Relaxed crystal structures

Mg2CdZnO4 (I-42m), relaxed in r2SCAN+rVV10:
{"group": "I-42m", "cell": {"a": 4.697, "c": 9.205}, "sites": [["Mg", "4d", 0, 0.5, 0.25], ["Cd", "2a", 0, 0, 0], ["Zn", "2b", 0, 0, 0.5], ["O", "8i", 0.2304, 0.2304, 0.3648]]}

K2CdSnO4 (C2), relaxed in r2SCAN+rVV10:
{"group": "C2", "cell": {"a": 7.998, "b": 7.57, "c": 6.029, "beta": 131.27}, "sites": [["K", "2a", 0, 0, 0], ["K", "2b", 0, 0.7606, 0.5], ["Cd", "2a", 0, 0.5162, 0], ["Sn", "2b", 0, 0.2845, 0.5], ["O", "4c", 0.172, 0.4352, 0.445], ["O", "4c", 0.2232, 0.1793, 0.8916]]}

K2CdSnO4 (Pmn21), relaxed in r2SCAN+rVV10:
{"group": "Pmn2_1", "cell": {"a": 7.009, "b": 7.241, "c": 5.888}, "sites": [["K", "4b", 0.2435, 0.1583, 0.99], ["Cd", "2a", 0, 0.3583, 0.5028], ["Sn", "2a", 0, 0.6481, 0.0109], ["O", "2a", 0, 0.405, 0.8703], ["O", "2a", 0, 0.6241, 0.3415], ["O", "4b", 0.2303, 0.7953, 0.9385]]}

K2CdSnO4 (P2/c), relaxed in r2SCAN+rVV10:
{"group": "P2/c", "cell": {"a": 6.388, "b": 6.684, "c": 5.668, "beta": 107.68}, "sites": [["K", "2f", 0.5, 0.8839, 0.25], ["K", "2f", 0.5, 0.3756, 0.25], ["Cd", "2e", 0, 0.1186, 0.25], ["Sn", "2e", 0, 0.6246, 0.25], ["O", "4g", 0.194, 0.8472, 0.4624], ["O", "4g", 0.1811, 0.3946, 0.4912]]}
